Relaxed point defects in Be2N6Mg2Mo2Ca (P-3m1)

Each is one defect in a periodic cell, named by the atoms that it adds and removes. Nearby atoms may have rearranged, and its site needn't be the most stable one. Unless it was free, the lattice is the bulk crystal's, which may come from another functional.

Mg in place of one N atom (Be18Ca9Mg19Mo18N53, charge +2, atomic moments summing to 0.8 μB), loosely relaxed in r2SCAN:
117
Lattice="8.8702 0 0 4.4351 7.6818 0 0 0 16.0172" pbc="T T T"
Be 4.477 0.872 0.615
Be 7.367 0.872 0.618
Be 3 3.448 0.607
Be 8.842 3.452 0.606
Be 4.44 5.942 0.614
Be 7.406 5.939 0.61
Be 10.357 5.985 0.595
Be 1.484 0.855 0.688
Be 5.92 3.417 0.654
N 5.916 1.707 1.128
N 4.438 4.267 1.127
N 7.392 4.266 1.129
N 10.348 4.34 1.061
N 8.921 6.799 1.071
N 11.786 6.804 1.076
N 2.928 1.693 1.225
N 8.904 1.693 1.225
N 5.917 6.855 1.214
Mg 10.355 2.97 2.391
Mg 7.726 7.486 2.415
Mg 12.987 7.489 2.429
Mg 5.919 0.012 2.529
Mg 4.436 2.558 2.547
Mg 7.397 2.558 2.544
Mg 2.972 5.122 2.528
Mg 5.917 5.119 2.542
Mg 8.863 5.12 2.527
Mg 1.5 0.913 3.233
N 4.443 0.842 3.85
N 2.947 3.418 3.848
N 10.352 5.975 3.847
N 7.395 0.846 3.854
N 5.921 3.415 3.865
N 8.894 3.405 3.858
N 4.434 5.976 3.854
N 7.399 5.987 3.86
Mo 4.437 4.269 5.148
Mo 7.391 4.265 5.149
Mo 10.357 4.261 5.149
Mo 8.873 6.833 5.149
Mo 3.006 1.726 5.201
Mo 5.919 1.699 5.15
Mo 8.818 1.727 5.197
Mo 5.912 6.767 5.187
Mo 11.832 6.827 5.153
N 1.48 0.849 6.389
N 4.461 0.831 6.414
N 7.377 0.836 6.418
N 2.954 3.441 6.409
N 5.917 3.413 6.393
N 8.872 3.435 6.403
N 4.422 5.965 6.413
N 7.408 5.961 6.403
N 10.348 5.969 6.377
Ca 1.477 2.551 8.021
Ca 4.433 2.555 8.028
Ca 7.389 2.556 8.031
Ca 5.912 5.113 8.031
Ca 8.872 5.118 8.04
Ca 11.819 5.12 8.038
Ca 4.439 7.679 8.023
Ca 7.386 7.678 8.022
Ca 10.348 7.667 8.039
N 2.952 1.699 9.646
N 5.908 1.699 9.647
N 8.866 1.701 9.647
N 4.43 4.26 9.647
N 7.387 4.26 9.648
N 10.344 4.257 9.649
N 5.91 6.82 9.647
N 8.863 6.822 9.65
N 11.824 6.822 9.651
Mo 1.478 0.85 10.889
Mo 4.434 0.85 10.891
Mo 7.393 0.851 10.891
Mo 2.956 3.41 10.891
Mo 5.913 3.411 10.892
Mo 8.87 3.411 10.891
Mo 4.436 5.972 10.891
Mo 7.391 5.972 10.891
Mo 10.348 5.971 10.893
N 2.953 1.702 12.177
N 5.911 1.701 12.177
N 8.87 1.702 12.178
N 4.432 4.264 12.177
N 7.39 4.264 12.177
N 10.347 4.259 12.176
N 5.912 6.826 12.177
N 8.865 6.826 12.176
N 11.829 6.826 12.176
Mg 0.006 0.002 13.482
Mg 2.96 0.002 13.482
Mg 5.918 -0.001 13.479
Mg 1.482 2.562 13.482
Mg 4.438 2.56 13.484
Mg 7.397 2.56 13.484
Mg 2.96 5.124 13.478
Mg 5.917 5.125 13.482
Mg 8.876 5.124 13.478
N 1.487 0.86 14.928
N 4.432 0.869 14.91
N 7.412 0.87 14.91
N 2.969 3.407 14.908
N 5.921 3.419 14.896
N 8.874 3.408 14.907
N 4.457 5.984 14.908
N 7.388 5.982 14.906
N 10.358 5.984 14.851
Be 5.917 1.725 15.349
Be 4.457 4.26 15.344
Be 7.375 4.259 15.342
Be 10.351 4.278 15.335
Be 8.876 6.828 15.336
Be 11.829 6.829 15.338
Be 2.941 1.697 15.356
Be 8.891 1.698 15.357
Be 5.917 6.848 15.358

Mg in place of one N atom (Be18Ca9Mg19Mo18N53, charge -2, atomic moments summing to 0.6 μB), loosely relaxed in r2SCAN:
117
Lattice="8.8702 0 0 4.4351 7.6818 0 0 0 16.0172" pbc="T T T"
Be 4.432 0.851 0.647
Be 7.39 0.851 0.647
Be 2.955 3.411 0.647
Be 5.911 3.411 0.643
Be 8.868 3.411 0.647
Be 4.433 5.972 0.647
Be 7.389 5.972 0.647
Be 10.347 5.973 0.633
Be 1.476 0.851 0.654
N 2.95 1.7 1.107
N 5.906 1.702 1.097
N 8.861 1.7 1.107
N 4.43 4.259 1.098
N 7.383 4.259 1.098
N 10.341 4.262 1.095
N 5.906 6.819 1.108
N 8.864 6.82 1.095
N 11.819 6.82 1.096
Mg 1.474 2.551 2.544
Mg 4.433 2.558 2.527
Mg 7.384 2.557 2.527
Mg 5.909 5.113 2.527
Mg 8.88 5.125 2.51
Mg 11.811 5.123 2.511
Mg 4.434 7.679 2.546
Mg 7.383 7.68 2.545
Mg 10.343 7.664 2.511
N 4.478 0.819 3.78
N 7.343 0.817 3.785
N 1.477 0.853 3.835
N 5.913 3.413 3.807
N 2.947 3.467 3.779
N 8.882 3.472 3.782
N 4.38 5.95 3.786
N 7.449 5.953 3.784
N 10.349 5.975 3.823
Mo 3.073 1.773 5.039
Mo 8.742 1.781 5.039
Mo 5.914 6.682 5.042
Mo 5.91 1.688 5.099
Mo 4.416 4.27 5.097
Mo 7.407 4.272 5.09
Mo 10.351 4.269 5.111
Mo 8.875 6.828 5.112
Mo 11.817 6.821 5.114
N 7.377 0.85 6.367
N 4.452 0.852 6.37
N 2.963 3.429 6.369
N 5.916 3.415 6.36
N 8.868 3.432 6.359
N 4.424 5.962 6.365
N 7.407 5.961 6.358
N 10.35 5.975 6.377
Mg 1.469 0.843 6.543
Ca 4.414 2.548 7.933
Ca 7.422 2.546 7.929
Ca 2.959 5.116 7.949
Ca 8.865 5.116 7.936
Ca 5.916 5.154 7.928
Ca 5.911 0.002 7.952
Ca 10.351 2.701 8.157
Ca 7.518 7.61 8.155
Ca 13.171 7.603 8.155
N 5.905 1.697 9.626
N 4.425 4.26 9.626
N 7.384 4.26 9.625
N 2.961 1.705 9.662
N 8.851 1.704 9.662
N 10.338 4.313 9.682
N 5.905 6.807 9.662
N 8.908 6.79 9.682
N 11.769 6.791 9.683
Mo 1.472 0.847 10.907
Mo 4.436 0.85 10.904
Mo 7.377 0.85 10.902
Mo 2.956 3.411 10.903
Mo 5.906 3.407 10.875
Mo 8.857 3.411 10.902
Mo 4.428 5.959 10.901
Mo 7.385 5.96 10.901
Mo 10.34 5.966 10.937
N 2.953 1.701 12.193
N 5.906 1.708 12.181
N 8.859 1.701 12.191
N 4.435 4.257 12.18
N 7.38 4.257 12.18
N 10.342 4.255 12.205
N 5.905 6.817 12.191
N 8.858 6.824 12.205
N 11.824 6.823 12.203
Mg 1.475 2.556 13.508
Mg 4.433 2.558 13.505
Mg 7.388 2.558 13.504
Mg 2.955 5.117 13.511
Mg 5.911 5.117 13.504
Mg 8.866 5.117 13.511
Mg 4.432 7.678 13.508
Mg 7.388 7.678 13.508
Mg 10.346 7.68 13.511
N 1.477 0.852 14.89
N 4.434 0.854 14.886
N 7.392 0.854 14.886
N 2.957 3.412 14.886
N 5.913 3.413 14.881
N 8.868 3.412 14.886
N 4.436 5.973 14.886
N 7.39 5.973 14.886
N 10.348 5.974 14.884
Be 2.951 1.701 15.375
Be 5.908 1.702 15.373
Be 8.864 1.701 15.375
Be 4.431 4.261 15.373
Be 7.385 4.261 15.374
Be 10.343 4.26 15.372
Be 5.908 6.822 15.375
Be 8.863 6.824 15.372
Be 11.823 6.824 15.372

Mg in place of one Mo atom (Be18Ca9Mg19Mo17N54, charge -2), loosely relaxed in r2SCAN:
117
Lattice="8.8702 0 0 4.4351 7.6818 0 0 0 16.0172" pbc="T T T"
Be 1.477 0.857 0.669
Be 4.437 0.859 0.655
Be 7.396 0.857 0.669
Be 2.953 3.413 0.663
Be 5.92 3.413 0.664
Be 8.871 3.413 0.669
Be 4.436 5.983 0.664
Be 7.39 5.975 0.654
Be 10.353 5.975 0.655
N 2.955 1.705 1.113
N 5.907 1.705 1.113
N 8.866 1.705 1.124
N 4.431 4.265 1.119
N 7.385 4.267 1.113
N 10.346 4.266 1.113
N 5.91 6.822 1.113
N 8.867 6.826 1.117
N 11.823 6.823 1.113
Mg 2.955 0 2.541
Mg 5.918 0.003 2.545
Mg 4.432 2.56 2.545
Mg 2.955 5.12 2.545
Mg 5.913 5.121 2.547
Mg 8.869 5.122 2.54
Mg 8.87 0.018 2.6
Mg 7.405 2.552 2.6
Mg 10.332 2.55 2.598
N 1.54 0.815 3.839
N 7.343 0.825 3.833
N 4.437 0.854 3.843
N 2.958 3.415 3.841
N 5.913 3.414 3.849
N 8.867 3.489 3.839
N 4.437 5.978 3.849
N 7.398 5.98 3.85
N 10.349 5.979 3.843
Mo 2.96 1.682 5.136
Mo 5.902 1.675 5.137
Mg 8.869 1.704 5.118
Mo 4.426 4.267 5.139
Mo 7.402 4.29 5.134
Mo 10.327 4.285 5.131
Mo 5.937 6.823 5.137
Mo 8.875 6.83 5.128
Mo 11.798 6.829 5.134
N 1.543 0.82 6.389
N 7.341 0.824 6.396
N 4.437 0.852 6.387
N 2.955 3.416 6.39
N 5.918 3.413 6.38
N 8.873 3.49 6.384
N 4.436 5.984 6.384
N 7.406 5.983 6.378
N 10.348 5.98 6.385
Ca 8.875 0.014 7.92
Ca 7.405 2.562 7.919
Ca 10.34 2.559 7.921
Ca 4.437 2.564 7.972
Ca 5.922 5.125 7.968
Ca 8.872 5.132 7.988
Ca 11.826 5.124 7.973
Ca 7.402 7.677 7.988
Ca 10.345 7.679 7.985
N 2.947 1.706 9.615
N 5.91 1.705 9.614
N 8.866 1.703 9.611
N 4.432 4.266 9.612
N 7.382 4.262 9.616
N 10.344 4.257 9.617
N 5.903 6.821 9.613
N 8.867 6.825 9.632
N 11.825 6.824 9.614
Mo 1.473 0.847 10.864
Mo 4.431 0.851 10.874
Mo 7.391 0.852 10.864
Mo 2.956 3.414 10.868
Mo 5.909 3.409 10.869
Mo 8.861 3.411 10.863
Mo 4.43 5.975 10.87
Mo 7.389 5.975 10.873
Mo 10.345 5.97 10.874
N 2.95 1.705 12.163
N 5.911 1.704 12.164
N 8.867 1.704 12.16
N 4.432 4.266 12.164
N 7.386 4.264 12.164
N 10.344 4.261 12.163
N 5.908 6.825 12.165
N 8.867 6.825 12.171
N 11.823 6.827 12.165
Mg 0 0.002 13.494
Mg 2.956 0.002 13.495
Mg 5.915 0.002 13.496
Mg 1.478 2.561 13.495
Mg 4.436 2.562 13.495
Mg 7.393 2.561 13.494
Mg 2.958 5.122 13.495
Mg 5.913 5.122 13.496
Mg 8.871 5.121 13.495
N 1.48 0.857 14.888
N 4.438 0.856 14.885
N 7.396 0.858 14.888
N 2.959 3.417 14.886
N 5.916 3.417 14.886
N 8.873 3.416 14.887
N 4.438 5.978 14.886
N 7.396 5.978 14.885
N 10.351 5.978 14.885
Be 2.952 1.706 15.376
Be 5.913 1.706 15.376
Be 8.868 1.706 15.38
Be 4.433 4.266 15.378
Be 7.39 4.264 15.376
Be 10.346 4.264 15.376
Be 5.909 6.828 15.376
Be 8.868 6.827 15.373
Be 11.826 6.828 15.376

Mg in place of one Mo atom (Be18Ca9Mg19Mo17N54, charge -1, atomic moments summing to 0.9 μB), loosely relaxed in r2SCAN:
117
Lattice="8.8702 0 0 4.4351 7.6818 0 0 0 16.0172" pbc="T T T"
Be 4.437 0.86 0.648
Be 7.389 5.974 0.648
Be 10.354 5.975 0.648
Be 1.477 0.857 0.661
Be 7.396 0.857 0.661
Be 2.952 3.413 0.657
Be 5.92 3.413 0.656
Be 8.871 3.413 0.662
Be 4.437 5.983 0.656
N 2.955 1.705 1.118
N 5.907 1.706 1.116
N 8.867 1.705 1.127
N 4.431 4.265 1.123
N 7.386 4.266 1.116
N 10.346 4.266 1.118
N 5.91 6.822 1.116
N 8.866 6.826 1.122
N 11.823 6.823 1.115
Mg 2.954 0.001 2.523
Mg 5.917 0.003 2.525
Mg 4.435 2.562 2.527
Mg 2.957 5.121 2.527
Mg 5.91 5.119 2.532
Mg 8.869 5.121 2.522
Mg 8.868 0.017 2.576
Mg 7.405 2.55 2.575
Mg 10.334 2.551 2.578
N 1.537 0.807 3.842
N 7.337 0.821 3.834
N 2.965 3.42 3.848
N 8.861 3.491 3.844
N 10.349 5.979 3.849
N 4.437 0.857 3.852
N 5.923 3.407 3.853
N 4.433 5.989 3.856
N 7.4 5.982 3.852
Mo 2.962 1.696 5.133
Mo 5.892 1.675 5.131
Mg 8.869 1.704 5.113
Mo 4.445 4.269 5.135
Mo 7.426 4.303 5.133
Mo 10.335 4.281 5.133
Mo 5.963 6.836 5.134
Mo 8.874 6.831 5.133
Mo 11.783 6.827 5.131
N 1.537 0.806 6.385
N 7.333 0.818 6.394
N 4.437 0.859 6.381
N 2.966 3.421 6.385
N 5.926 3.402 6.38
N 8.86 3.491 6.381
N 4.43 5.995 6.376
N 7.405 5.983 6.381
N 10.35 5.979 6.384
Ca 8.868 0.012 7.949
Ca 7.402 2.554 7.948
Ca 10.339 2.555 7.936
Ca 4.435 2.564 7.996
Ca 2.957 5.12 7.996
Ca 5.913 5.121 7.989
Ca 8.873 5.13 8.012
Ca 7.402 7.68 8.012
Ca 10.339 7.678 8.009
N 2.944 1.707 9.618
N 5.909 1.702 9.619
N 8.867 1.704 9.614
N 4.431 4.265 9.618
N 7.381 4.26 9.617
N 10.344 4.255 9.618
N 5.904 6.82 9.618
N 8.867 6.825 9.636
N 11.821 6.825 9.62
Mo 1.472 0.847 10.867
Mo 4.428 0.853 10.876
Mo 7.393 0.854 10.868
Mo 2.954 3.413 10.87
Mo 5.91 3.407 10.87
Mo 8.863 3.412 10.867
Mo 4.427 5.975 10.871
Mo 7.392 5.973 10.875
Mo 10.344 5.968 10.876
N 2.949 1.705 12.162
N 5.91 1.702 12.162
N 8.867 1.705 12.159
N 4.432 4.265 12.161
N 7.385 4.264 12.162
N 10.344 4.261 12.162
N 5.908 6.824 12.161
N 8.867 6.826 12.168
N 11.822 6.827 12.162
Mg 0 0.001 13.493
Mg 2.956 0.001 13.494
Mg 5.915 0.002 13.496
Mg 1.478 2.561 13.494
Mg 4.435 2.562 13.495
Mg 7.392 2.561 13.493
Mg 2.957 5.122 13.495
Mg 5.913 5.122 13.496
Mg 8.87 5.121 13.494
N 1.48 0.857 14.889
N 4.438 0.856 14.886
N 7.396 0.858 14.888
N 2.959 3.417 14.887
N 5.916 3.417 14.887
N 8.873 3.416 14.888
N 4.438 5.978 14.886
N 7.395 5.978 14.886
N 10.35 5.978 14.886
Be 2.952 1.706 15.372
Be 5.913 1.706 15.372
Be 8.868 1.706 15.374
Be 4.433 4.266 15.374
Be 7.39 4.264 15.372
Be 10.345 4.264 15.372
Be 5.91 6.828 15.372
Be 8.868 6.827 15.37
Be 11.826 6.828 15.372

Mg in place of one Mo atom (Be18Ca9Mg19Mo17N54, charge -3, atomic moments summing to 0.8 μB), loosely relaxed in r2SCAN:
117
Lattice="8.8702 0 0 4.4351 7.6818 0 0 0 16.0172" pbc="T T T"
Be 1.476 0.857 0.674
Be 4.436 0.858 0.658
Be 7.396 0.857 0.674
Be 2.951 3.412 0.668
Be 5.921 3.411 0.668
Be 8.871 3.412 0.674
Be 4.436 5.984 0.668
Be 7.39 5.975 0.657
Be 10.352 5.975 0.658
N 2.954 1.705 1.106
N 5.906 1.705 1.105
N 8.866 1.704 1.112
N 4.43 4.264 1.113
N 7.385 4.266 1.105
N 10.346 4.266 1.106
N 5.909 6.821 1.105
N 8.865 6.825 1.107
N 11.822 6.822 1.105
Mg 2.954 0.001 2.556
Mg 5.917 0.002 2.557
Mg 8.869 0.025 2.621
Mg 7.413 2.548 2.621
Mg 10.325 2.547 2.62
Mg 4.433 2.557 2.558
Mg 5.915 5.122 2.559
Mg 8.869 5.119 2.556
Mg 11.822 5.122 2.559
N 1.532 0.821 3.824
N 4.439 0.848 3.83
N 7.344 0.826 3.82
N 2.963 3.419 3.837
N 5.912 3.421 3.84
N 8.869 3.479 3.825
N 4.439 5.971 3.841
N 7.398 5.98 3.841
N 10.345 5.983 3.833
Mo 2.966 1.69 5.14
Mo 5.901 1.692 5.139
Mg 8.87 1.707 5.123
Mo 4.434 4.267 5.137
Mo 7.4 4.286 5.138
Mo 10.338 4.285 5.14
Mo 5.932 6.826 5.138
Mo 8.869 6.828 5.131
Mo 11.808 6.826 5.139
N 1.532 0.829 6.403
N 4.441 0.85 6.397
N 7.346 0.829 6.407
N 2.962 3.419 6.389
N 5.917 3.42 6.384
N 8.874 3.475 6.401
N 4.44 5.977 6.383
N 7.402 5.982 6.385
N 10.347 5.984 6.394
Ca 8.875 0.018 7.903
Ca 7.408 2.559 7.904
Ca 10.342 2.559 7.906
Ca 4.439 2.562 7.959
Ca 5.92 5.127 7.958
Ca 8.873 5.134 7.97
Ca 11.828 5.126 7.959
Ca 7.402 7.679 7.971
Ca 10.345 7.681 7.972
N 2.948 1.706 9.619
N 5.91 1.704 9.619
N 8.865 1.703 9.615
N 4.431 4.264 9.617
N 7.383 4.261 9.619
N 10.343 4.259 9.619
N 5.903 6.823 9.619
N 8.867 6.825 9.639
N 11.825 6.826 9.619
Mo 1.473 0.85 10.867
Mo 4.429 0.852 10.877
Mo 7.391 0.853 10.868
Mo 2.953 3.412 10.87
Mo 5.91 3.408 10.87
Mo 8.864 3.409 10.867
Mo 4.428 5.973 10.87
Mo 7.388 5.973 10.876
Mo 10.346 5.97 10.877
N 2.95 1.705 12.166
N 5.91 1.703 12.166
N 8.867 1.704 12.163
N 4.431 4.264 12.165
N 7.386 4.263 12.165
N 10.343 4.261 12.166
N 5.907 6.825 12.165
N 8.866 6.825 12.172
N 11.823 6.827 12.166
Mg 0 0.002 13.492
Mg 2.955 0.001 13.492
Mg 5.915 0.001 13.493
Mg 1.478 2.561 13.493
Mg 4.435 2.562 13.493
Mg 7.392 2.561 13.492
Mg 2.957 5.122 13.493
Mg 5.913 5.122 13.493
Mg 8.87 5.121 13.492
N 1.48 0.857 14.882
N 4.437 0.856 14.88
N 7.395 0.857 14.882
N 2.959 3.417 14.881
N 5.916 3.417 14.881
N 8.872 3.416 14.882
N 4.437 5.977 14.881
N 7.394 5.978 14.879
N 10.351 5.978 14.88
Be 2.951 1.706 15.376
Be 5.912 1.706 15.376
Be 8.867 1.705 15.378
Be 4.432 4.266 15.379
Be 7.389 4.264 15.376
Be 10.345 4.264 15.376
Be 5.909 6.827 15.376
Be 8.867 6.826 15.373
Be 11.825 6.828 15.376

Be in place of one N atom (Be19Ca9Mg18Mo18N53, charge +1), loosely relaxed in r2SCAN:
117
Lattice="8.8702 0 0 4.4351 7.6818 0 0 0 16.0172" pbc="T T T"
Be 4.446 0.866 0.631
Be 7.39 0.865 0.633
Be 2.972 3.42 0.631
Be 5.917 3.418 0.638
Be 8.866 3.42 0.634
Be 4.443 5.97 0.634
Be 7.393 5.971 0.634
Be 10.353 5.979 0.637
Be 1.483 0.858 0.671
N 2.957 1.707 1.129
N 5.913 1.709 1.115
N 8.871 1.706 1.133
N 4.436 4.266 1.115
N 7.39 4.266 1.118
N 10.348 4.274 1.12
N 5.913 6.829 1.134
N 8.875 6.825 1.12
N 11.821 6.825 1.121
Mg 5.916 0.01 2.508
Mg 4.439 2.563 2.514
Mg 7.389 2.564 2.512
Mg 10.359 2.656 2.488
Mg 2.965 5.12 2.508
Mg 5.914 5.117 2.512
Mg 8.868 5.121 2.507
Mg 7.48 7.646 2.489
Mg 13.224 7.638 2.493
N 4.483 0.866 3.85
N 7.354 0.87 3.855
N 5.919 3.419 3.868
N 8.849 3.442 3.861
N 2.99 3.451 3.852
N 4.43 5.937 3.856
N 7.404 5.946 3.86
N 10.353 5.979 3.858
Be 1.496 0.865 4.082
Mo 5.904 1.698 5.149
Mo 3.062 1.764 5.14
Mo 8.75 1.756 5.14
Mo 4.424 4.266 5.149
Mo 7.401 4.277 5.145
Mo 10.351 4.273 5.13
Mo 5.898 6.688 5.14
Mo 8.877 6.828 5.132
Mo 11.818 6.824 5.14
N 1.478 0.849 6.226
N 4.464 0.828 6.396
N 7.363 0.837 6.4
N 5.914 3.414 6.388
N 8.87 3.446 6.383
N 2.95 3.452 6.391
N 4.407 5.958 6.401
N 7.419 5.962 6.388
N 10.345 5.973 6.356
Ca 0.006 0.003 7.974
Ca 2.944 0.004 7.972
Ca 1.475 2.546 7.969
Ca 4.432 2.558 8.004
Ca 7.385 2.56 8.009
Ca 5.91 5.114 8.011
Ca 8.87 5.12 8.021
Ca 11.818 5.124 8.021
Ca 10.348 7.671 8.02
N 2.946 1.699 9.615
N 5.907 1.702 9.626
N 8.868 1.7 9.616
N 4.428 4.262 9.627
N 7.385 4.262 9.628
N 10.342 4.25 9.623
N 5.907 6.828 9.617
N 8.854 6.828 9.624
N 11.83 6.828 9.626
Mo 1.476 0.852 10.866
Mo 4.431 0.852 10.868
Mo 7.392 0.853 10.87
Mo 2.953 3.411 10.869
Mo 5.912 3.413 10.873
Mo 8.869 3.41 10.87
Mo 4.434 5.975 10.87
Mo 7.388 5.975 10.87
Mo 10.346 5.972 10.87
N 2.951 1.703 12.153
N 5.909 1.702 12.155
N 8.867 1.703 12.154
N 4.429 4.265 12.156
N 7.388 4.264 12.156
N 10.344 4.263 12.155
N 5.91 6.826 12.154
N 8.865 6.825 12.155
N 11.824 6.826 12.155
Mg 0.003 0.002 13.492
Mg 2.957 0.002 13.492
Mg 5.915 0.001 13.493
Mg 1.48 2.561 13.492
Mg 4.436 2.562 13.492
Mg 7.395 2.562 13.493
Mg 2.958 5.123 13.493
Mg 5.915 5.125 13.493
Mg 8.872 5.123 13.492
N 1.483 0.858 14.891
N 4.438 0.859 14.887
N 7.4 0.859 14.888
N 2.961 3.417 14.887
N 5.919 3.419 14.882
N 8.876 3.417 14.889
N 4.442 5.982 14.889
N 7.395 5.981 14.889
N 10.354 5.98 14.885
Be 2.949 1.703 15.363
Be 5.914 1.712 15.358
Be 8.879 1.702 15.363
Be 4.439 4.266 15.358
Be 7.389 4.266 15.359
Be 10.349 4.268 15.36
Be 5.913 6.838 15.363
Be 8.87 6.829 15.36
Be 11.828 6.829 15.361

Be in place of one N atom (Be19Ca9Mg18Mo18N53, charge +3), loosely relaxed in r2SCAN:
117
Lattice="8.8702 0 0 4.4351 7.6818 0 0 0 16.0172" pbc="T T T"
Be 1.509 2.576 0.153
Be 1.599 0.656 0.639
Be 7.199 0.741 0.613
Be 4.458 0.811 0.647
Be 8.761 3.619 0.639
Be 10.325 6.017 0.65
Be 5.903 3.412 0.666
Be 3.103 3.499 0.691
Be 4.426 5.966 0.666
Be 7.385 5.971 0.672
N 2.875 1.744 1.089
N 5.893 1.706 1.137
N 10.34 4.176 1.091
N 4.453 4.278 1.142
N 7.36 4.27 1.136
N 5.9 6.797 1.134
N 8.852 6.817 1.133
N 11.813 6.809 1.135
Mg 4.441 2.555 2.597
Mg 7.33 2.571 2.601
Mg 5.898 5.112 2.577
Mg 8.844 5.131 2.611
Mg 11.824 5.128 2.597
Mg 4.413 7.623 2.603
Mg 7.387 7.654 2.61
Mg 10.327 7.669 2.602
Mg 1.494 2.57 2.659
N 1.463 0.846 3.845
N 7.388 0.855 3.849
N 8.853 3.402 3.845
N 4.419 0.852 3.857
N 2.959 3.417 3.861
N 5.901 3.415 3.868
N 4.428 5.962 3.869
N 7.376 5.968 3.865
N 10.34 5.964 3.859
Mo 8.86 1.697 5.149
Mo 2.949 1.704 5.157
Mo 5.897 1.702 5.155
Mo 4.428 4.259 5.16
Mo 7.38 4.267 5.154
Mo 10.337 4.259 5.156
Mo 5.901 6.82 5.155
Mo 8.857 6.821 5.153
Mo 11.819 6.825 5.155
N 4.426 0.847 6.399
N 1.47 0.85 6.395
N 7.384 0.853 6.394
N 2.949 3.413 6.403
N 5.91 3.41 6.404
N 8.86 3.406 6.393
N 4.427 5.971 6.403
N 7.384 5.973 6.403
N 10.34 5.971 6.395
Ca 7.383 2.549 8.023
Ca 4.423 2.551 8.024
Ca 10.332 2.552 8.022
Ca 5.901 5.113 8.025
Ca 8.859 5.109 8.021
Ca 11.811 5.115 8.024
Ca 7.377 7.675 8.022
Ca 10.337 7.673 8.019
Ca 13.291 7.679 8.022
N 2.936 1.694 9.642
N 5.897 1.693 9.638
N 8.854 1.696 9.646
N 4.417 4.257 9.64
N 7.374 4.254 9.639
N 10.33 4.253 9.642
N 5.895 6.816 9.64
N 8.85 6.814 9.638
N 11.808 6.818 9.638
Mo 1.463 0.84 10.885
Mo 4.422 0.844 10.88
Mo 7.379 0.845 10.883
Mo 2.942 3.404 10.884
Mo 5.899 3.401 10.881
Mo 8.853 3.406 10.885
Mo 4.418 5.969 10.882
Mo 7.375 5.963 10.883
Mo 10.335 5.966 10.881
N 2.942 1.692 12.183
N 5.9 1.689 12.174
N 8.851 1.695 12.19
N 4.418 4.256 12.174
N 7.379 4.253 12.181
N 10.33 4.26 12.183
N 5.897 6.821 12.181
N 8.857 6.819 12.168
N 11.806 6.823 12.174
Mg 4.442 2.556 13.425
Mg 7.362 2.553 13.44
Mg 10.339 2.555 13.422
Mg 5.899 5.112 13.434
Mg 8.847 5.135 13.431
Mg 11.827 5.129 13.424
Mg 7.393 7.654 13.432
Mg 13.284 7.659 13.438
Mg 10.332 7.671 13.459
N 4.443 0.841 14.897
N 7.375 0.844 14.941
N 2.917 3.392 14.939
N 5.903 3.414 14.893
N 4.428 5.966 14.893
N 7.38 5.968 14.895
N 10.342 5.988 14.897
N 1.466 0.9 14.963
N 8.904 3.381 14.963
Be 3.061 1.658 15.296
Be 5.883 1.735 15.346
Be 8.777 1.651 15.328
Be 4.46 4.281 15.343
Be 7.316 4.285 15.345
Be 10.36 4.382 15.295
Be 5.891 6.753 15.346
Be 11.835 6.786 15.344
Be 8.843 6.811 15.351
